Relaxed surfaces of NiPAs (Pmn21)

Miller indices refer to the conventional cell with roughly a = 3.4 Å, b = 4.6 Å, c = 5.6 Å. A slab's termination, or an adsorbate's site, needn't be the most stable one. Unless it was free, the lattice is the bulk crystal's, which may come from another functional.

A (110) slab with C added as an adsorbate (As6CNi6P6), relaxed in RPBE with the first 9 atoms held:
19
Lattice="5.6943 0 0 0 5.8359 0 0 0 20.7913" pbc="T T F"
As 3.556 4.66 5.932
P 4.861 1.792 6.059
Ni 2.868 0.991 6.619
Ni 5.646 3.76 6.674
As 0.668 0.161 6.797
P 2.1 3.067 6.885
P 4.878 3.177 8.643
As 3.541 0.215 8.694
Ni 2.819 2.452 9.092
Ni 5.667 5.233 9.205
As 0.689 1.652 9.626
P 2.036 4.488 9.668
P 4.902 4.987 11.423
As 3.478 2.025 11.542
Ni 2.72 4.513 11.783
Ni 0.143 1.163 11.851
C 2.177 0.622 12.074
As 0.667 3.514 12.515
P 1.366 0.036 13.486

A (110) slab with CH3 added as an adsorbate (As6CH3Ni6P6), relaxed in RPBE with the first 9 atoms held:
22
Lattice="5.6943 0 0 0 5.8359 0 0 0 20.7913" pbc="T T F"
As 3.556 4.66 5.932
P 4.861 1.792 6.059
Ni 2.868 0.991 6.619
Ni 5.646 3.76 6.674
As 0.668 0.161 6.797
P 2.1 3.067 6.885
P 4.878 3.177 8.643
As 3.541 0.215 8.694
Ni 2.819 2.452 9.092
Ni 5.671 5.194 9.199
As 0.692 1.591 9.594
P 2.045 4.488 9.645
P 4.908 4.983 11.457
As 3.535 2.024 11.601
Ni 2.788 4.283 11.736
Ni 0.024 1.202 11.817
P 2.011 0.421 12.377
As 0.693 3.393 12.441
C 0.4 3.621 14.411
H 5.053 3.362 14.639
H 0.615 4.658 14.693
H 1.082 2.931 14.924
